Relaxed point defects in Hg3S4K2 (Pbcn)

Each is one defect in a periodic cell, named by the atoms that it adds and removes. Nearby atoms may have rearranged, and its site needn't be the most stable one. Unless it was free, the lattice is the bulk crystal's, which may come from another functional.

One S vacancy (Hg24K16S31, charge +2), loosely relaxed in r2SCAN+rVV10:
71
Lattice="10.431 -6.6289 0 10.431 6.6289 0 0 0 13.5835" pbc="T T T"
K 16.925 1.631 0.024
S 11.521 -0.674 1.659
S 14.292 2.425 1.82
S 11.808 5.712 1.813
S 9.364 -4.293 1.886
S 6.586 -1.124 1.925
S 17.019 -1.085 1.86
S 3.799 2.336 1.891
S 8.994 2.194 1.959
Hg 12.583 -2.632 2.411
Hg 10.013 -6.278 3.144
Hg 13.868 0.571 3.266
Hg 12.084 3.847 3.289
Hg 5.205 -2.709 3.435
Hg 3.506 0.471 3.356
Hg 15.916 -2.67 3.505
Hg 10.339 0.582 3.548
Hg 17.121 0.624 3.494
Hg 8.905 -2.708 3.593
Hg 6.845 0.588 3.551
Hg 8.857 3.866 3.622
S 14.008 -1.339 4.712
S 11.837 2.157 4.947
S 3.789 -1.158 5.03
S 17.036 2.418 5.016
S 9.046 -0.926 5.145
S 6.553 2.375 5.11
S 9.143 5.742 5.084
K 11.657 -1.684 6.85
K 14.394 1.538 6.775
K 6.481 -1.595 6.91
K 16.843 -1.581 6.87
K 4.06 1.451 6.929
K 9.204 1.744 6.892
K 11.675 4.779 6.867
K 9.062 -4.93 6.97
S 11.771 -5.684 8.455
S 3.871 -2.404 8.54
S 14.267 -2.419 8.55
S 11.802 0.916 8.586
S 9.068 -2.191 8.73
S 6.665 1.149 8.711
S 16.959 1.089 8.682
S 9.01 4.468 8.655
Hg 12.071 -3.884 10.005
Hg 13.997 -0.543 10.025
Hg 3.603 -0.598 10.072
Hg 12.081 2.761 10.079
Hg 10.416 6.091 10.115
Hg 5.221 2.758 10.191
Hg 15.654 2.76 10.179
Hg 6.891 -0.565 10.344
Hg 10.467 -0.565 10.258
Hg 8.795 2.752 10.3
Hg 8.8 -3.884 10.382
Hg 17.267 -0.579 10.357
S 11.825 -2.243 11.72
S 3.879 1.116 11.695
S 14.246 1.167 11.686
S 11.836 4.533 11.657
S 6.573 -2.408 11.827
S 17.007 -2.43 11.848
S 19.463 0.857 11.825
S 9.116 0.958 11.847
K 11.707 -5.05 13.372
K 14.437 -1.454 13.409
K 9.142 -1.735 13.519
K 3.98 -1.602 13.522
K 11.691 1.903 13.535
K 9.195 4.775 13.535
K 6.485 1.528 13.573

One S vacancy (Hg24K16S31, charge -2), loosely relaxed in r2SCAN+rVV10:
71
Lattice="10.431 -6.6289 0 10.431 6.6289 0 0 0 13.5835" pbc="T T T"
K 11.728 -4.952 0.072
K 9.197 -1.819 0.052
K 14.443 -1.583 0.076
K 3.983 -1.543 0.138
K 16.893 1.514 0.064
K 11.711 1.88 0.125
K 9.158 4.893 0.09
S 4.133 2.269 1.662
S 14.391 2.351 1.769
S 11.739 5.69 1.799
S 8.979 -4.458 1.864
S 6.658 -1.157 1.902
S 17.039 -1.11 1.906
S 8.967 2.232 1.861
Hg 11.86 -2.474 2.318
Hg 10.547 0.507 3.159
Hg 13.206 0.504 3.164
Hg 5.066 -2.744 3.41
Hg 15.316 -2.706 3.378
Hg 3.313 0.782 3.426
Hg 11.975 3.968 3.429
Hg 10.343 -5.974 3.46
Hg 8.794 -2.707 3.501
Hg 6.741 0.609 3.498
Hg 8.599 3.93 3.516
Hg 17.046 0.606 3.561
S 11.888 -4.495 4.846
S 3.928 -1.044 4.944
S 14.533 -0.882 4.865
S 6.626 -4.141 5.042
S 9.099 -0.849 4.981
S 6.506 2.439 5.019
S 9.036 5.719 5.067
S 11.839 2.43 5.201
K 11.848 -1.676 6.334
K 9.278 -4.843 6.732
K 6.519 -1.507 6.744
K 14.468 1.674 6.695
K 9.19 1.801 6.722
K 16.915 -1.584 6.812
K 3.949 1.559 6.79
K 11.727 5.104 6.751
S 11.843 0.831 8.523
S 14.287 -2.467 8.577
S 3.915 -2.431 8.586
S 11.795 -5.724 8.665
S 9.077 -2.242 8.665
S 6.664 1.089 8.707
S 17.086 1.082 8.711
S 9.056 4.393 8.727
Hg 12.093 2.667 10.033
Hg 10.512 -0.659 10.131
Hg 3.611 -0.639 10.125
Hg 14.03 -0.624 10.071
Hg 12.096 -3.917 10.179
Hg 5.226 2.681 10.199
Hg 15.653 2.674 10.219
Hg 10.447 5.998 10.239
Hg 8.813 -3.964 10.296
Hg 6.905 -0.66 10.306
Hg 17.315 -0.655 10.33
Hg 8.847 2.652 10.345
S 3.86 1.078 11.749
S 14.254 1.069 11.731
S 11.866 4.371 11.697
S 6.582 -2.452 11.85
S 11.848 -2.192 11.8
S 9.214 0.821 11.832
S 6.584 4.151 11.846
S 9.101 -5.754 11.857
K 6.591 1.411 13.533

One S vacancy (Hg24K16S31, charge +1, atomic moments summing to 0.6 μB), relaxed in r2SCAN+rVV10:
71
Lattice="10.431 -6.6289 0 10.431 6.6289 0 0 0 13.5835" pbc="T T T"
K 9.219 -1.673 0.013
K 6.452 1.536 0.015
K 16.888 1.568 0.005
S 9.113 -4.335 1.811
S 14.229 -4.187 1.818
S 11.788 -0.862 1.793
S 14.284 2.427 1.805
S 11.82 5.727 1.759
S 6.603 -1.115 1.911
S 17.046 -1.08 1.896
S 9.004 2.224 1.932
Hg 10.058 -6.235 3.063
Hg 13.847 0.504 3.202
Hg 12.161 -2.925 3.328
Hg 3.597 0.571 3.265
Hg 12.082 3.88 3.27
Hg 5.203 -2.715 3.408
Hg 15.728 -2.725 3.404
Hg 10.417 0.568 3.393
Hg 8.885 -2.723 3.55
Hg 6.893 0.603 3.537
Hg 17.104 0.626 3.534
Hg 8.815 3.898 3.614
S 14.223 -1.186 4.884
S 3.804 -1.077 4.944
S 11.791 2.193 4.924
S 6.594 -4.177 5.034
S 6.61 2.437 5.05
S 9.186 5.801 5.045
S 9.08 -0.902 5.063
K 14.395 1.56 6.733
K 11.687 -1.686 6.786
K 16.879 -1.549 6.83
K 4.057 1.544 6.831
K 11.7 4.801 6.825
K 9.086 -4.909 6.929
K 6.482 -1.557 6.852
K 9.196 1.733 6.857
S 11.792 -5.698 8.457
S 3.89 -2.419 8.545
S 14.287 -2.424 8.557
S 11.804 0.905 8.565
S 9.062 -2.2 8.699
S 6.634 1.132 8.703
S 16.978 1.095 8.691
S 9.027 4.459 8.653
Hg 12.07 -3.891 10.001
Hg 3.604 -0.601 10.055
Hg 14.015 -0.576 10.053
Hg 12.079 2.733 10.072
Hg 10.444 6.073 10.129
Hg 10.451 -0.566 10.21
Hg 5.215 2.738 10.206
Hg 15.65 2.741 10.203
Hg 6.882 -0.584 10.334
Hg 17.274 -0.591 10.347
Hg 8.792 2.749 10.296
Hg 8.806 -3.886 10.367
S 11.816 -2.221 11.684
S 3.834 1.107 11.692
S 14.242 1.132 11.704
S 11.831 4.481 11.665
S 6.611 -2.425 11.829
S 16.989 -2.427 11.849
S 9.088 0.937 11.821
S 19.501 0.86 11.811
K 11.693 -4.908 13.484
K 3.99 -1.61 13.515
K 14.372 -1.548 13.544
K 9.191 4.8 13.547
K 11.675 1.802 13.574

One S vacancy (Hg24K16S31, charge -1, atomic moments summing to 0.7 μB), relaxed in r2SCAN+rVV10:
71
Lattice="10.431 -6.6289 0 10.431 6.6289 0 0 0 13.5835" pbc="T T T"
K 14.463 -1.571 0.034
K 11.708 1.806 0.035
K 11.717 -4.87 0.081
K 9.18 -1.775 0.05
K 3.958 -1.561 0.082
K 16.901 1.518 0.068
K 9.189 4.885 0.075
S 4.046 2.343 1.663
S 9.015 -4.409 1.834
S 14.318 2.313 1.768
S 11.753 5.741 1.787
S 6.606 -1.167 1.919
S 17.059 -1.149 1.941
S 9.077 2.166 1.873
Hg 11.904 -2.322 2.631
Hg 10.555 0.446 3.238
Hg 13.378 0.509 3.248
Hg 5.03 -2.75 3.402
Hg 15.336 -2.717 3.404
Hg 3.322 0.743 3.36
Hg 11.958 3.972 3.359
Hg 10.323 -5.963 3.452
Hg 8.749 -2.718 3.51
Hg 6.733 0.589 3.515
Hg 8.627 3.884 3.511
Hg 17.08 0.588 3.559
S 11.877 -4.319 4.679
S 3.864 -1.041 4.928
S 6.59 -4.153 5.012
S 14.445 -0.979 4.951
S 9.102 -0.882 5.011
S 11.841 2.323 5.049
S 6.549 2.446 4.996
S 9.088 5.71 5.038
K 11.786 -1.737 6.569
K 9.268 -4.839 6.72
K 3.933 1.603 6.736
K 14.463 1.636 6.728
K 9.194 1.767 6.75
K 16.944 -1.586 6.827
K 6.487 -1.525 6.765
K 11.723 4.967 6.793
S 11.842 0.848 8.528
S 11.802 -5.718 8.61
S 14.307 -2.465 8.583
S 3.909 -2.438 8.58
S 9.08 -2.235 8.661
S 6.641 1.089 8.687
S 17.094 1.088 8.698
S 9.079 4.391 8.7
Hg 12.101 2.683 10.038
Hg 3.607 -0.626 10.103
Hg 10.493 -0.64 10.142
Hg 14.04 -0.619 10.067
Hg 12.106 -3.918 10.152
Hg 5.241 2.681 10.209
Hg 15.675 2.683 10.21
Hg 10.45 6.018 10.215
Hg 8.822 -3.951 10.297
Hg 6.889 -0.643 10.307
Hg 17.328 -0.635 10.332
Hg 8.841 2.668 10.33
S 3.848 1.086 11.739
S 14.276 1.076 11.722
S 11.854 4.385 11.695
S 9.109 -5.75 11.846
S 6.584 -2.444 11.846
S 11.845 -2.188 11.782
S 9.166 0.831 11.821
S 6.61 4.161 11.84
K 6.566 1.461 13.58

One Hg vacancy (Hg23K16S32, charge -2), relaxed in r2SCAN+rVV10:
71
Lattice="10.431 -6.6289 0 10.431 6.6289 0 0 0 13.5835" pbc="T T T"
K 14.391 -1.582 0.037
K 4.011 -1.542 0.015
K 11.686 1.795 0.032
K 11.636 -4.849 0.145
K 9.13 -1.754 0.075
K 16.91 1.539 0.062
K 6.46 1.626 0.098
K 9.182 4.956 0.133
S 11.75 -0.873 1.729
S 14.353 2.416 1.709
S 11.866 5.71 1.694
S 3.867 2.41 1.797
S 8.974 -4.379 1.875
S 6.565 -1.051 1.875
S 16.98 -1.077 1.871
S 9.059 2.246 1.882
Hg 14.28 0.616 3.246
Hg 12.045 3.926 3.233
Hg 12.063 -2.691 3.257
Hg 2.878 0.604 3.327
Hg 5.201 -2.715 3.433
Hg 15.652 -2.714 3.357
Hg 10.428 0.6 3.393
Hg 8.796 -2.689 3.529
Hg 6.574 0.617 3.543
Hg 17.971 0.607 3.465
Hg 8.814 3.929 3.553
S 11.888 -4.378 4.912
S 3.888 -1.074 4.92
S 14.301 -1.049 4.916
S 11.806 2.244 4.904
S 16.993 2.413 4.992
S 9.12 -0.875 5.061
S 6.509 2.417 5.079
S 8.998 5.712 5.092
K 9.226 -4.847 6.641
K 11.738 -1.755 6.717
K 3.953 1.539 6.728
K 14.404 1.625 6.695
K 11.683 4.954 6.655
K 6.478 -1.575 6.751
K 16.858 -1.541 6.775
K 9.178 1.796 6.756
S 11.784 0.846 8.538
S 11.772 -5.764 8.56
S 14.29 -2.478 8.574
S 3.855 -2.442 8.564
S 9.06 -2.235 8.652
S 6.615 1.072 8.675
S 17.061 1.1 8.661
S 9.037 4.383 8.687
Hg 12.062 2.681 10.039
Hg 12.063 -3.961 10.1
Hg 3.568 -0.62 10.082
Hg 14.012 -0.645 10.072
Hg 10.431 -0.631 10.189
Hg 5.238 2.674 10.203
Hg 15.63 2.674 10.177
Hg 10.431 5.994 10.188
Hg 8.802 -3.959 10.275
Hg 6.854 -0.643 10.306
Hg 17.299 -0.618 10.296
Hg 8.804 2.681 10.338
S 11.807 -2.236 11.723
S 3.806 1.099 11.717
S 14.252 1.071 11.704
S 11.83 4.384 11.689
S 9.092 -5.763 11.815
S 6.578 -2.477 11.804
S 17.014 -2.441 11.813
S 9.081 0.848 11.841

One Hg vacancy (Hg23K16S32, charge -1, atomic moments summing to 0.7 μB), relaxed in r2SCAN+rVV10:
71
Lattice="10.431 -6.6289 0 10.431 6.6289 0 0 0 13.5835" pbc="T T T"
K 9.13 -1.759 0.05
K 14.382 -1.583 0.002
K 16.888 1.522 0.017
K 11.69 1.775 0.01
K 11.631 -4.85 0.106
K 6.458 1.612 0.079
K 9.2 4.93 0.101
S 1.48 -0.899 1.714
S 11.747 -0.885 1.735
S 14.349 2.42 1.72
S 3.863 2.42 1.825
S 8.931 -4.405 1.894
S 6.57 -1.061 1.886
S 16.999 -1.089 1.887
S 9.064 2.243 1.888
Hg 14.242 0.619 3.249
Hg 12.049 3.925 3.235
Hg 12.071 -2.688 3.265
Hg 2.892 0.606 3.326
Hg 5.191 -2.709 3.414
Hg 15.661 -2.708 3.379
Hg 10.43 0.595 3.392
Hg 8.78 -2.688 3.523
Hg 6.615 0.62 3.539
Hg 17.967 0.608 3.461
Hg 8.815 3.925 3.551
S 11.924 -4.405 4.892
S 3.87 -1.081 4.907
S 14.297 -1.059 4.905
S 11.8 2.243 4.897
S 17.007 2.419 4.963
S 9.12 -0.886 5.052
S 19.392 -0.897 5.069
S 6.515 2.424 5.067
K 9.236 -4.852 6.687
K 11.734 -1.763 6.743
K 14.404 1.612 6.712
K 11.666 4.931 6.687
K 6.484 -1.581 6.785
K 16.849 -1.554 6.814
K 3.97 1.529 6.77
K 9.175 1.778 6.78
S 11.785 0.858 8.542
S 11.777 -5.764 8.559
S 14.284 -2.472 8.571
S 3.85 -2.436 8.556
S 9.063 -2.233 8.655
S 6.617 1.084 8.681
S 17.06 1.11 8.662
S 9.035 4.394 8.682
Hg 12.061 2.696 10.042
Hg 12.061 -3.948 10.087
Hg 3.568 -0.618 10.082
Hg 14.007 -0.639 10.069
Hg 10.431 -0.625 10.189
Hg 5.236 2.69 10.204
Hg 15.632 2.69 10.174
Hg 10.431 5.998 10.189
Hg 8.804 -3.946 10.291
Hg 6.858 -0.637 10.308
Hg 17.297 -0.615 10.295
Hg 8.802 2.695 10.335
S 11.8 -2.235 11.723
S 3.806 1.108 11.714
S 14.247 1.083 11.695
S 11.833 4.396 11.696
S 9.088 -5.762 11.819
S 6.584 -2.472 11.805
S 17.014 -2.432 11.821
S 9.078 0.859 11.836
K 4.025 -1.558 13.56

One interstitial S atom (Hg24K16S33, charge -2), loosely relaxed in r2SCAN+rVV10:
73
Lattice="10.431 -6.6289 0 10.431 6.6289 0 0 0 13.5835" pbc="T T T"
K 3.831 -1.346 0.1
K 9.323 -1.548 0.188
K 16.862 2.166 0.159
K 8.71 4.886 0.416
S 3.305 2.032 1.507
S 16.523 -0.31 1.695
S 11.53 5.627 1.707
S 12.038 -0.901 1.807
S 14.109 2.707 1.842
S 9.149 -4.303 1.852
S 6.626 -1.169 1.923
S 9.665 2.087 2.002
S 6.516 3.075 1.957
Hg 14.176 0.471 2.891
Hg 12.197 -2.987 3.041
Hg 3.491 0.477 3.248
Hg 11.832 3.734 3.183
Hg 10.477 -6.08 3.367
Hg 6.759 0.746 3.383
Hg 5.158 -2.708 3.503
Hg 8.879 -2.668 3.562
Hg 15.537 -2.552 3.565
Hg 17.426 0.74 3.635
Hg 10.698 0.453 3.66
Hg 8.55 3.611 3.676
S 11.747 -4.468 4.931
S 14.326 -1.027 4.945
S 19.283 -0.866 4.887
S 3.841 -1.049 5.011
S 6.661 -4.002 5.135
S 11.879 2.282 5.106
S 9.29 -0.983 5.175
S 6.798 2.174 5.348
K 6.546 -1.265 6.639
K 14.491 1.648 6.641
K 11.608 5.022 6.594
K 11.806 -1.841 6.738
K 3.97 1.605 6.726
K 9.151 -4.865 6.797
K 16.919 -1.673 6.866
K 9.383 1.635 6.936
S 11.735 -5.717 8.53
S 3.914 -2.411 8.467
S 14.276 -2.458 8.594
S 11.965 0.806 8.593
S 17.005 1.091 8.64
S 6.662 1.184 8.627
S 9.135 4.402 8.606
S 9.057 -2.201 8.684
Hg 12.057 -3.902 10.045
Hg 3.573 -0.624 9.998
Hg 12.122 2.727 10.008
Hg 14.062 -0.597 10.089
Hg 6.905 -0.558 10.186
Hg 10.499 -0.629 10.188
Hg 5.212 2.663 10.167
Hg 15.644 2.752 10.163
Hg 10.392 6.038 10.176
Hg 8.742 -3.917 10.313
Hg 17.248 -0.619 10.29
Hg 8.85 2.759 10.318
S 3.735 1.105 11.617
S 11.837 4.442 11.648
S 11.819 -2.249 11.746
S 14.419 1.088 11.738
S 6.667 4.097 11.72
S 6.555 -2.272 11.767
S 19.283 0.803 11.751
S 9.212 0.909 11.787
K 11.384 -5.134 13.321
K 6.449 1.14 13.308
K 11.849 1.723 13.466
K 14.55 -1.963 13.554

One interstitial S atom (Hg24K16S33, charge -1, atomic moments summing to 0.7 μB), relaxed in r2SCAN+rVV10:
73
Lattice="10.431 -6.6289 0 10.431 6.6289 0 0 0 13.5835" pbc="T T T"
K 3.895 -1.458 0.036
K 9.042 4.891 0.028
K 9.258 -1.612 0.13
K 16.937 2.138 0.067
S 16.536 -0.259 1.65
S 6.68 3.889 1.706
S 11.617 5.575 1.745
S 11.977 -0.974 1.781
S 3.594 2.161 1.783
S 14.125 2.572 1.85
S 9.164 -4.361 1.878
S 6.575 -1.201 1.856
S 9.247 1.847 2.01
Hg 14.228 0.417 3.027
Hg 12.14 -2.901 3.21
Hg 3.562 0.403 3.335
Hg 12.026 3.77 3.288
Hg 10.536 -6.08 3.354
Hg 8.738 3.765 3.433
Hg 5.229 -2.781 3.453
Hg 7.002 0.524 3.47
Hg 15.528 -3 3.621
Hg 8.883 -2.734 3.591
Hg 10.757 0.456 3.554
Hg 17.503 0.637 3.654
S 14.34 -1.178 4.877
S 19.316 -0.92 4.872
S 11.717 -4.485 4.981
S 3.801 -1.216 5.02
S 6.665 -4.074 5.121
S 9.155 -0.92 5.098
S 11.835 2.205 5.08
S 6.553 2.142 5.186
K 14.466 1.574 6.648
K 11.729 -1.752 6.708
K 11.604 4.932 6.7
K 9.15 -4.902 6.848
K 16.877 -1.702 6.829
K 6.482 -1.428 6.772
K 3.891 1.497 6.79
K 9.236 1.72 6.826
S 3.837 -2.409 8.53
S 11.745 -5.738 8.568
S 14.227 -2.428 8.558
S 11.86 0.882 8.558
S 16.991 1.13 8.627
S 6.608 1.202 8.59
S 9.089 4.448 8.619
S 9.062 -2.183 8.659
Hg 12.054 -3.889 10.049
Hg 3.578 -0.594 10.05
Hg 14.02 -0.563 10.051
Hg 5.201 2.723 10.144
Hg 12.099 2.736 10.054
Hg 10.473 -0.585 10.168
Hg 6.895 -0.486 10.215
Hg 15.653 2.759 10.175
Hg 10.402 6.051 10.214
Hg 8.78 -3.869 10.317
Hg 17.256 -0.574 10.262
Hg 8.817 2.765 10.288
S 6.561 -2.261 11.737
S 11.792 -2.214 11.726
S 3.801 1.133 11.67
S 14.318 1.124 11.715
S 6.624 4.169 11.699
S 11.788 4.432 11.714
S 9.113 0.918 11.775
S 19.393 0.896 11.799
K 11.585 -4.997 13.468
K 14.484 -1.814 13.487
K 6.462 1.394 13.544
K 11.718 1.713 13.558

One interstitial K atom (Hg24K17S32, charge +1), relaxed in r2SCAN+rVV10:
73
Lattice="10.431 -6.6289 0 10.431 6.6289 0 0 0 13.5835" pbc="T T T"
K 11.634 -4.852 0.02
K 16.9 1.583 0.035
K 9.239 -1.806 0.056
K 9.291 4.977 0.068
K 6.653 2.79 1.002
S 14.181 -4.104 1.83
S 11.781 -0.853 1.818
S 1.403 -0.82 1.828
S 14.294 2.412 1.788
S 9.025 -4.426 1.925
S 6.585 -1.101 1.893
S 16.946 -1.044 1.963
S 9.387 2.327 1.967
Hg 11.986 -2.698 3.307
Hg 3.55 0.634 3.273
Hg 13.979 0.629 3.341
Hg 12.085 3.929 3.294
Hg 5.152 -2.715 3.424
Hg 10.426 -6.012 3.464
Hg 10.518 0.589 3.544
Hg 8.756 -2.704 3.555
Hg 15.443 -2.623 3.597
Hg 6.848 0.561 3.572
Hg 17.289 0.64 3.599
Hg 8.877 3.953 3.638
S 3.852 -1.051 4.927
S 11.786 -4.387 4.964
S 9.018 -0.843 5.043
S 11.876 2.262 4.991
S 6.62 2.491 4.953
S 6.573 -4.133 5.062
S 14.194 -1.014 5.057
S 19.464 -0.816 5.11
K 6.428 -1.528 6.737
K 9.141 -4.845 6.841
K 11.62 -1.776 6.812
K 3.964 1.587 6.763
K 14.44 1.591 6.833
K 9.193 1.781 6.842
K 11.675 4.908 6.785
K 16.883 -1.579 6.882
S 11.736 -5.73 8.515
S 3.889 -2.429 8.531
S 11.793 0.85 8.534
S 14.274 -2.457 8.571
S 6.592 1.119 8.629
S 9.01 -2.21 8.713
S 17.063 1.063 8.739
S 9.002 4.394 8.709
Hg 6.992 -0.808 9.986
Hg 3.548 -0.63 10.043
Hg 12.045 2.686 10.032
Hg 12.054 -3.933 10.056
Hg 14.043 -0.615 10.061
Hg 10.427 6.032 10.142
Hg 10.524 -0.596 10.233
Hg 5.179 2.659 10.181
Hg 15.621 2.683 10.161
Hg 8.807 -3.968 10.325
Hg 17.309 -0.649 10.388
Hg 8.8 2.686 10.356
S 11.813 -2.242 11.724
S 3.632 1.115 11.652
S 14.262 1.102 11.697
S 11.793 4.399 11.662
S 6.571 -2.425 11.756
S 19.502 0.846 11.841
S 6.546 4.107 11.847
S 9.171 0.877 11.864
K 6.316 0.46 12.837
K 11.734 1.723 13.54
K 3.814 -1.709 13.555
K 14.335 -1.476 13.574

One interstitial Hg atom (Hg25K16S32, charge +2), relaxed in r2SCAN+rVV10:
73
Lattice="10.431 -6.6289 0 10.431 6.6289 0 0 0 13.5835" pbc="T T T"
K 16.899 1.478 0.003
K 9.183 4.914 0.047
K 9.043 -1.686 0.089
Hg 3.865 0.12 0.817
S 6.132 -0.96 1.629
S 1.525 -0.865 1.604
S 11.694 -0.924 1.742
S 17.014 -1.09 1.849
S 14.263 2.395 1.836
S 9.021 -4.466 1.893
S 14.231 -4.109 1.964
S 8.993 2.139 1.953
Hg 10.589 -6.033 3.33
Hg 12.095 -2.662 3.328
Hg 14.09 0.555 3.297
Hg 12.289 3.999 3.252
Hg 5.256 -2.67 3.409
Hg 7.001 0.584 3.386
Hg 10.67 0.633 3.434
Hg 8.828 -2.742 3.515
Hg 15.943 -2.625 3.509
Hg 17.372 0.631 3.484
Hg 8.934 3.908 3.522
Hg 3.672 0.867 3.763
S 11.816 -4.417 4.948
S 14.221 -1.163 4.9
S 8.916 -0.79 4.859
S 11.759 2.34 4.92
S 9.118 5.795 4.935
S 6.605 -4.146 4.976
S 3.795 -1.155 5.012
S 6.418 2.281 5.072
K 11.646 -1.704 6.73
K 14.366 1.627 6.718
K 16.847 -1.597 6.787
K 9.109 1.736 6.818
K 11.62 4.902 6.822
K 9.226 -4.927 6.851
K 6.435 -1.576 6.865
K 3.914 1.51 6.994
S 11.783 0.875 8.482
S 17.019 1.078 8.526
S 14.212 -2.449 8.611
S 9.079 -2.216 8.578
S 8.956 4.418 8.646
S 3.789 -2.367 8.661
S 1.422 0.854 8.71
S 6.485 1.072 8.748
Hg 12.047 2.706 9.984
Hg 15.719 2.678 10.002
Hg 12.039 -3.836 10.096
Hg 10.364 -0.568 10.099
Hg 13.939 -0.566 10.06
Hg 5.44 2.898 10.104
Hg 3.461 -0.575 10.23
Hg 10.316 6.029 10.173
Hg 8.819 -3.886 10.266
Hg 17.273 -0.523 10.269
Hg 8.833 2.724 10.304
Hg 6.8 -0.605 10.4
S 6.726 -2.573 11.723
S 11.742 -2.108 11.712
S 14.27 1.162 11.666
S 11.604 4.34 11.666
S 9.01 0.873 11.783
S 19.44 0.894 11.779
S 16.922 -2.281 11.854
S 3.825 1.029 11.985
K 14.351 4.03 12.902
K 11.506 -4.697 13.512
K 11.586 1.646 13.519
K 14.318 -1.517 13.58
K 6.585 1.829 13.57

One interstitial Hg atom (Hg25K16S32, charge +1, atomic moments summing to 0.7 μB), relaxed in r2SCAN+rVV10:
73
Lattice="10.431 -6.6289 0 10.431 6.6289 0 0 0 13.5835" pbc="T T T"
K 9.151 -1.73 0.039
K 16.932 1.53 0.029
K 6.594 1.728 0.009
K 9.139 4.902 0.041
Hg 3.977 -0.047 0.784
S 11.773 5.746 1.707
S 6.47 -1.036 1.784
S 11.748 -0.859 1.759
S 14.265 2.442 1.834
S 9.022 -4.397 1.895
S 14.247 -4.101 1.923
S 17.022 -1.055 1.882
S 9.034 2.221 1.945
Hg 12.067 -2.643 3.308
Hg 14.043 0.59 3.296
Hg 12.155 3.957 3.26
Hg 10.476 -6.017 3.369
Hg 5.215 -2.651 3.417
Hg 10.535 0.641 3.444
Hg 8.811 -2.692 3.532
Hg 15.8 -2.626 3.48
Hg 6.92 0.618 3.481
Hg 17.323 0.652 3.533
Hg 3.564 0.816 3.632
Hg 8.866 3.957 3.555
S 11.807 -4.389 4.928
S 14.22 -1.117 4.929
S 11.807 2.284 4.938
S 6.574 -4.129 5.022
S 3.813 -1.098 5.01
S 9.007 -0.823 4.983
S 19.493 -0.814 5.022
S 6.546 2.39 5.061
K 14.396 1.592 6.739
K 9.2 -4.844 6.815
K 11.645 -1.721 6.756
K 16.861 -1.595 6.798
K 9.167 1.737 6.844
K 11.638 4.908 6.783
K 6.446 -1.525 6.851
K 3.967 1.585 6.893
S 11.808 0.854 8.527
S 14.241 -2.422 8.563
S 9.064 -2.2 8.632
S 1.39 0.883 8.601
S 17.049 1.053 8.566
S 14.243 4.201 8.612
S 8.979 4.401 8.623
S 6.553 1.126 8.724
Hg 13.969 -0.571 10.041
Hg 11.968 2.713 9.997
Hg 15.757 2.671 10.023
Hg 12.047 -3.869 10.065
Hg 3.511 -0.574 10.083
Hg 10.318 6.05 10.098
Hg 10.407 -0.587 10.168
Hg 5.164 2.759 10.219
Hg 8.828 -3.895 10.293
Hg 6.845 -0.605 10.326
Hg 17.267 -0.595 10.271
Hg 8.72 2.727 10.311
S 11.573 4.375 11.646
S 6.709 -2.524 11.728
S 11.794 -2.172 11.719
S 14.308 1.12 11.677
S 9.044 -5.748 11.785
S 16.98 -2.384 11.82
S 9.034 0.87 11.797
S 3.803 1.099 11.772
K 14.301 3.967 12.808
K 11.578 -4.809 13.55
K 11.587 1.694 13.544
K 14.38 -1.519 13.576

S in place of one K atom (Hg24K15S33, charge +1), relaxed in r2SCAN+rVV10:
72
Lattice="10.431 -6.6289 0 10.431 6.6289 0 0 0 13.5835" pbc="T T T"
K 16.873 1.594 0.007
K 9.114 4.902 0.027
S 14.232 2.307 1.693
S 11.682 5.662 1.701
S 6.591 -1.188 1.832
S 11.725 -0.936 1.751
S 3.95 2.312 1.763
S 9.006 -4.474 1.879
S 17.042 -1.206 1.951
S 8.829 2.059 2.092
Hg 11.896 -2.79 3.23
Hg 5.166 -2.797 3.267
Hg 15.27 -2.58 3.267
Hg 13.983 0.597 3.328
Hg 12.1 3.915 3.268
Hg 10.437 -6.088 3.367
Hg 3.616 0.602 3.403
Hg 8.71 -2.779 3.542
Hg 10.525 0.528 3.489
Hg 17.281 0.561 3.527
Hg 8.792 3.921 3.54
Hg 6.953 0.427 3.584
S 11.866 -4.518 4.848
S 3.777 -1.278 4.827
S 11.871 2.188 4.903
S 14.267 -1.101 4.992
S 16.985 2.416 4.988
S 9.066 -0.947 5.066
S 9.055 5.71 5.06
S 6.409 2.142 5.313
K 6.356 -1.624 6.737
K 11.735 5.044 6.745
K 9.163 -4.87 6.811
K 11.707 -1.924 6.794
K 14.424 1.596 6.785
K 9.33 1.827 6.781
K 16.868 -1.601 6.874
S 5.307 1.418 6.903
S 3.817 -2.409 8.545
S 11.804 0.911 8.515
S 6.596 1.415 8.547
S 11.835 -5.644 8.557
S 14.282 -2.356 8.588
S 8.96 -2.118 8.691
S 17.026 1.15 8.685
S 9.081 4.528 8.652
Hg 3.616 -0.524 9.978
Hg 12.081 2.766 10.02
Hg 12.014 -3.851 10.092
Hg 7.018 -0.594 10.083
Hg 14.065 -0.509 10.063
Hg 10.594 -0.58 10.158
Hg 15.617 2.748 10.194
Hg 10.509 6.149 10.179
Hg 8.714 -3.857 10.327
Hg 17.339 -0.553 10.332
Hg 8.851 2.848 10.304
Hg 4.965 2.922 10.376
S 8.885 0.854 11.608
S 6.499 -2.319 11.735
S 3.86 1.094 11.703
S 14.201 1.179 11.726
S 11.713 4.414 11.709
S 9.048 -5.698 11.821
S 17.029 -2.397 11.839
S 11.769 -2.179 11.764
K 3.903 -1.596 13.544
K 11.676 -4.91 13.575
K 9.124 -1.829 13.57
K 14.394 -1.496 13.553
K 6.463 1.483 13.577
K 11.533 1.739 13.557
